Relaxed crystal structures

FeZrF7 (P4/mbm), relaxed in r2SCAN+U+rVV10:
{"group": "P4/mbm", "cell": {"a": 7.949, "c": 3.723}, "sites": [["Fe", "2a", 0, 0, 0], ["Zr", "2d", 0, 0.5, 0], ["F", "2b", 0, 0, 0.5], ["F", "4h", 0.1013, 0.6013, 0.5], ["F", "8i", 0.0384, 0.2404, 0]]}

FeZrF7 (P21), relaxed in r2SCAN+U+rVV10:
{"group": "P2_1", "cell": {"a": 5.567, "b": 5.325, "c": 7.695, "beta": 101.08}, "sites": [["Zr", "2a", 0.3326, 0.25, 0.3069], ["Fe", "2a", 0.8032, 0.7416, 0.2272], ["F", "2a", 0.5511, 0.0764, 0.5208], ["F", "2a", 0.2573, 0.2515, 0.0241], ["F", "2a", 0.1299, 0.251, 0.517], ["F", "2a", 0.0897, 0.5352, 0.2263], ["F", "2a", 0.0315, 0.0191, 0.2335], ["F", "2a", 0.5073, 0.9327, 0.2156], ["F", "2a", 0.6325, 0.4207, 0.232]]}

FeZrF7 (Fddd), relaxed in r2SCAN+U+rVV10:
{"group": "Fddd", "origin": 1, "cell": {"a": 9.788, "b": 12.018, "c": 15.574}, "sites": [["Zr", "16e", 0.1856, 0, 0], ["Fe", "16f", 0, 0.2865, 0], ["F", "16g", 0, 0, 0.0757], ["F", "32h", 0.1325, 0.1663, 0.0007], ["F", "32h", 0.3649, 0.1023, 0.0108], ["F", "32h", 0.2502, -0.0232, 0.1252]]}

FeZrF7 (C2/m), relaxed in r2SCAN+U+rVV10:
{"group": "C2/m", "cell": {"a": 15.425, "b": 7.627, "c": 7.743, "beta": 98.7}, "sites": [["Zr", "8j", 0.3545, 0.2304, 0.2038], ["Fe", "8j", 0.1128, 0.2499, 0.2831], ["F", "4e", 0.25, 0.25, 0], ["F", "8j", 0.2369, 0.2958, 0.3114], ["F", "8j", 0.4011, 0.2913, 0.9653], ["F", "8j", 0.3847, 0.1938, 0.469], ["F", "8j", 0.4881, 0.2912, 0.2719], ["F", "4i", 0.282, 0, 0.2247], ["F", "4i", 0.4203, 0, 0.1478], ["F", "4i", 0.3524, 0.5, 0.2178], ["F", "4i", 0.1281, 0, 0.3366], ["F", "4i", 0.0956, 0.5, 0.2388]]}

FeZrF7 (P-1), relaxed in r2SCAN+U+rVV10:
{"group": "P-1", "cell": {"a": 5.445, "b": 5.377, "c": 7.747, "alpha": 99.85, "beta": 95.58, "gamma": 90.61}, "sites": [["Zr", "2i", 0.1883, 0.1706, 0.1901], ["Fe", "2i", 0.2866, 0.3052, 0.7205], ["F", "2i", 0.1498, 0.8443, -0.0034], ["F", "2i", 0.298, 0.3046, 0.9718], ["F", "2i", 0.0803, 0.001, 0.698], ["F", "2i", 0.4767, 0.6121, 0.7418], ["F", "2i", 0.2498, 0.2808, 0.4741], ["F", "2i", 0.5723, 0.093, 0.7216], ["F", "2i", -0.0184, 0.4909, 0.7475]]}

ZrF4 (P21/c), no spin, relaxed in r2SCAN+U+rVV10:
{"group": "P2_1/c", "cell": {"a": 5.559, "b": 5.59, "c": 7.952, "beta": 106.62}, "sites": [["Zr", "4e", 0.2118, 0.1702, 0.1699], ["F", "4e", 0.1421, 0.8407, 1.0242], ["F", "4e", 0.3186, 0.2522, 0.9521], ["F", "4e", 0.9989, 0.963, 0.2937], ["F", "4e", 0.5226, 0.9648, 0.2688]]}

FeZrF7 (P21), relaxed in r2SCAN+U+rVV10:
{"group": "P2_1", "cell": {"a": 5.497, "b": 5.453, "c": 30.772, "beta": 98.58}, "sites": [["Zr", "2a", 0.7735, 0.67, 0.0213], ["Zr", "2a", 0.138, 0.3294, 0.1065], ["Zr", "2a", 0.6814, 0.8323, 0.1474], ["Zr", "2a", 0.0231, 0.1695, 0.237], ["Fe", "2a", 0.5423, 0.6869, 0.259], ["Fe", "2a", 0.1424, 0.1827, 0.3725], ["Fe", "2a", 0.6494, 0.6822, 0.3794], ["Fe", "2a", 0.7517, 0.6803, 0.5025], ["F", "2a", 0.9863, 0.9671, 0.0103], ["F", "2a", 0.5148, 0.9592, 0.0049], ["F", "2a", 0.096, 0.6649, 0.0696], ["F", "2a", 0.8153, 0.3369, 0.058], ["F", "2a", 0.281, 0.2457, 0.0511], ["F", "2a", 0.6266, 0.7568, 0.076], ["F", "2a", 0.9048, 0.5398, 0.1377], ["F", "2a", 0.9203, 0.0351, 0.1167], ["F", "2a", 0.4369, 0.5265, 0.1314], ["F", "2a", 0.387, 0.0364, 0.1217], ["F", "2a", 0.9776, 0.8275, 0.199], ["F", "2a", 0.7147, 0.1648, 0.1849], ["F", "2a", 0.1766, 0.2432, 0.1808], ["F", "2a", 0.4852, 0.763, 0.1975], ["F", "2a", 0.7784, 0.9545, 0.2658], ["F", "2a", 0.2991, 0.9385, 0.2649], ["F", "2a", 0.2929, 0.44, 0.2522], ["F", "2a", 0.8002, 0.4637, 0.2463], ["F", "2a", 0.0804, 0.2363, 0.3102], ["F", "2a", 0.6115, 0.6041, 0.318], ["F", "2a", 0.8884, 0.931, 0.3689], ["F", "2a", 0.3906, 0.9303, 0.3673], ["F", "2a", 0.4, 0.4318, 0.383], ["F", "2a", 0.9059, 0.4314, 0.3851], ["F", "2a", 0.6966, 0.7502, 0.4401], ["F", "2a", 0.2003, 0.1179, 0.436], ["F", "2a", 0.0077, 0.9313, 0.5078], ["F", "2a", 0.5052, 0.931, 0.5081]]}

FeZrF7 (Cmme), relaxed in r2SCAN+U+rVV10:
{"group": "Cmme", "cell": {"a": 11.998, "b": 7.203, "c": 5.051}, "sites": [["Zr", "4a", 0.25, 0, 0], ["Fe", "4d", 0, 0, 0.5], ["F", "4g", 0, 0.25, 0.6224], ["F", "8n", 0.2987, 0.25, 0.1981], ["F", "16o", 0.1157, 0.0641, 0.2468]]}

FeZrF7 (P21/c), relaxed in r2SCAN+U+rVV10:
{"group": "P2_1/c", "cell": {"a": 8.463, "b": 5.32, "c": 11.298, "beta": 117.94}, "sites": [["Zr", "4e", 0.307, 0.2558, 0.2347], ["Fe", "4e", 0.2298, 0.7437, 0.9599], ["F", "4e", 0.5278, 0.0909, 0.2294], ["F", "4e", 0.0254, 0.2801, 0.1367], ["F", "4e", 0.5145, 0.2426, 0.4387], ["F", "4e", 0.2282, 0.4811, 0.3483], ["F", "4e", 0.2436, -0.0355, 0.3225], ["F", "4e", 0.2112, 0.9568, 0.0888], ["F", "4e", 0.2365, 0.4317, 0.0528]]}

FeZrF7 (Immm), relaxed in r2SCAN+U+rVV10:
{"group": "Immm", "cell": {"a": 10.183, "b": 11.646, "c": 7.626}, "sites": [["Zr", "8m", 0.2042, 0, 0.2307], ["Fe", "8l", 0, 0.2802, 0.2518], ["F", "4i", 0, 0, 0.1743], ["F", "16o", 0.1306, 0.1653, 0.2959], ["F", "16o", 0.366, 0.1041, 0.2828], ["F", "8n", 0.2189, 0.0993, 0], ["F", "4f", 0.1813, 0, 0.5], ["F", "4g", 0, 0.2516, 0], ["F", "4h", 0, 0.3201, 0.5]]}

FeZrF7 (P42/n), relaxed in r2SCAN+U+rVV10:
{"group": "P4_2/n", "origin": 1, "cell": {"a": 10.715, "c": 7.713}, "sites": [["Zr", "8g", 0.2209, -0.0011, 0.1657], ["Fe", "8g", 0.0033, 0.261, 0.326], ["F", "8g", 0.1159, 0.1196, 0.0116], ["F", "8g", 0.3034, 0.009, 0.9146], ["F", "8g", 0.281, 0.979, 0.4298], ["F", "8g", 0.1487, 0.1507, 0.3171], ["F", "8g", 0.0859, 0.8965, 0.3032], ["F", "8g", 0.3814, 0.0989, 0.1841], ["F", "8g", 0.3384, 0.8445, 0.1573]]}

FeZrF7 (Cmc21), relaxed in r2SCAN+U+rVV10:
{"group": "Cmc2_1", "cell": {"a": 7.635, "b": 15.546, "c": 15.246}, "sites": [["Fe", "8b", 0.2481, 0.2152, 0], ["Fe", "8b", 0.2496, 0.0378, 0.2812], ["Zr", "8b", 0.2302, 0.4619, 0.0384], ["Zr", "8b", 0.2306, 0.2092, 0.7412], ["F", "4a", 0, 0.0194, 0.5436], ["F", "4a", 0, 0.0243, 0.2586], ["F", "4a", 0, 0.158, 0.7972], ["F", "4a", 0, 0.2013, 0.9803], ["F", "4a", 0, 0.2692, 0.5152], ["F", "4a", 0, 0.2722, 0.6995], ["F", "4a", 0, 0.2926, 0.2356], ["F", "4a", 0, 0.4193, 0.1047], ["F", "4a", 0, 0.4422, 0.795], ["F", "4a", 0, 0.4848, 0.9676], ["F", "8b", 0.1762, 0.125, 0.6377], ["F", "8b", 0.1932, 0.0343, 0.4044], ["F", "8b", 0.2011, 0.417, 0.2823], ["F", "8b", 0.2032, 0.2251, 0.123], ["F", "8b", 0.2108, 0.3388, 0.9881], ["F", "8b", 0.2163, 0.2857, 0.3753], ["F", "8b", 0.2223, 0.4659, 0.6534], ["F", "8b", 0.2258, 0.1616, 0.2766], ["F", "8b", 0.2328, 0.4073, 0.5045]]}

FeZrF7 (C2/m), relaxed in r2SCAN+U+rVV10:
{"group": "C2/m", "cell": {"a": 20.23, "b": 7.64, "c": 15.463, "beta": 130.67}, "sites": [["Fe", "8j", 0.1404, 0.2484, 0.0291], ["Fe", "8j", 0.1419, 0.2505, 0.5327], ["Zr", "8j", 0.1003, 0.2304, 0.7472], ["Zr", "8j", 0.1011, 0.2699, 0.2512], ["F", "4i", 0.0621, 0, 0.7828], ["F", "4i", 0.0975, 0, 0.2501], ["F", "4i", 0.1225, 0, 0.6967], ["F", "4i", 0.1576, 0, 0.5636], ["F", "4i", 0.1656, 0, 0.0481], ["F", "4i", 0.3373, 0, 0.6519], ["F", "4i", 0.3751, 0, 0.981], ["F", "4i", 0.3768, 0, 0.5063], ["F", "4i", 0.3852, 0, 0.2375], ["F", "4i", 0.4487, 0, 0.848], ["F", "8j", 0.0024, 0.3202, 0.2559], ["F", "8j", 0.0165, 0.2072, 0.4183], ["F", "8j", 0.019, 0.1986, 0.912], ["F", "8j", 0.127, 0.3062, 0.6408], ["F", "8j", 0.1293, 0.2406, 0.1439], ["F", "8j", 0.1494, 0.2046, 0.4169], ["F", "8j", 0.1548, 0.2613, 0.9176], ["F", "8j", 0.2351, 0.2124, 0.8508], ["F", "8j", 0.2352, 0.2147, 0.3518]]}

AlZrF7 (P21/c), no spin, relaxed in r2SCAN+U+rVV10:
{"group": "P2_1/c", "cell": {"a": 8.284, "b": 5.167, "c": 10.945, "beta": 118.33}, "sites": [["Zr", "4e", 0.3046, 0.2563, 0.2364], ["Al", "4e", 0.2278, 0.7443, 0.9598], ["F", "4e", 0.529, 0.1041, 0.2238], ["F", "4e", 0.0162, 0.2724, 0.1385], ["F", "4e", 0.5266, 0.2383, 0.4436], ["F", "4e", 0.2301, 0.4825, 0.359], ["F", "4e", 0.2426, -0.0431, 0.3294], ["F", "4e", 0.2099, 0.9498, 0.0848], ["F", "4e", 0.2245, 0.4513, 0.0503]]}

AlZrF7 (C2/m), no spin, relaxed in r2SCAN+U+rVV10:
{"group": "C2/m", "cell": {"a": 19.734, "b": 7.465, "c": 15.041, "beta": 130.88}, "sites": [["Al", "8j", 0.1405, 0.2474, 0.0295], ["Al", "8j", 0.1406, 0.2505, 0.5313], ["Zr", "8j", 0.1012, 0.2315, 0.7482], ["Zr", "8j", 0.1029, 0.2711, 0.2512], ["F", "4i", 0.0538, 0, 0.7744], ["F", "4i", 0.0989, 0, 0.2488], ["F", "4i", 0.1272, 0, 0.7012], ["F", "4i", 0.1521, 0, 0.5573], ["F", "4i", 0.1595, 0, 0.0441], ["F", "4i", 0.3337, 0, 0.6469], ["F", "4i", 0.3725, 0, 0.9808], ["F", "4i", 0.374, 0, 0.5014], ["F", "4i", 0.3754, 0, 0.2289], ["F", "4i", 0.4452, 0, 0.852], ["F", "8j", 0.0018, 0.3299, 0.2546], ["F", "8j", 0.0202, 0.2173, 0.4232], ["F", "8j", 0.0232, 0.2058, 0.9179], ["F", "8j", 0.1287, 0.3006, 0.6373], ["F", "8j", 0.1321, 0.2386, 0.141], ["F", "8j", 0.1487, 0.2066, 0.4213], ["F", "8j", 0.1547, 0.2524, 0.9229], ["F", "8j", 0.2405, 0.219, 0.8574], ["F", "8j", 0.2413, 0.2187, 0.358]]}

FeZrF7 (C2/c), relaxed in r2SCAN+U+rVV10:
{"group": "C2/c", "cell": {"a": 16.129, "b": 5.488, "c": 5.287, "beta": 105.42}, "sites": [["Fe", "4c", 0.25, 0.25, 0], ["Zr", "4e", 0, 0.7111, 0.25], ["F", "4a", 0, 0, 0], ["F", "8f", 0.0642, 0.4177, 0.469], ["F", "8f", 0.1283, 0.1765, 0.8915], ["F", "8f", 0.2343, 0.4641, 0.275]]}
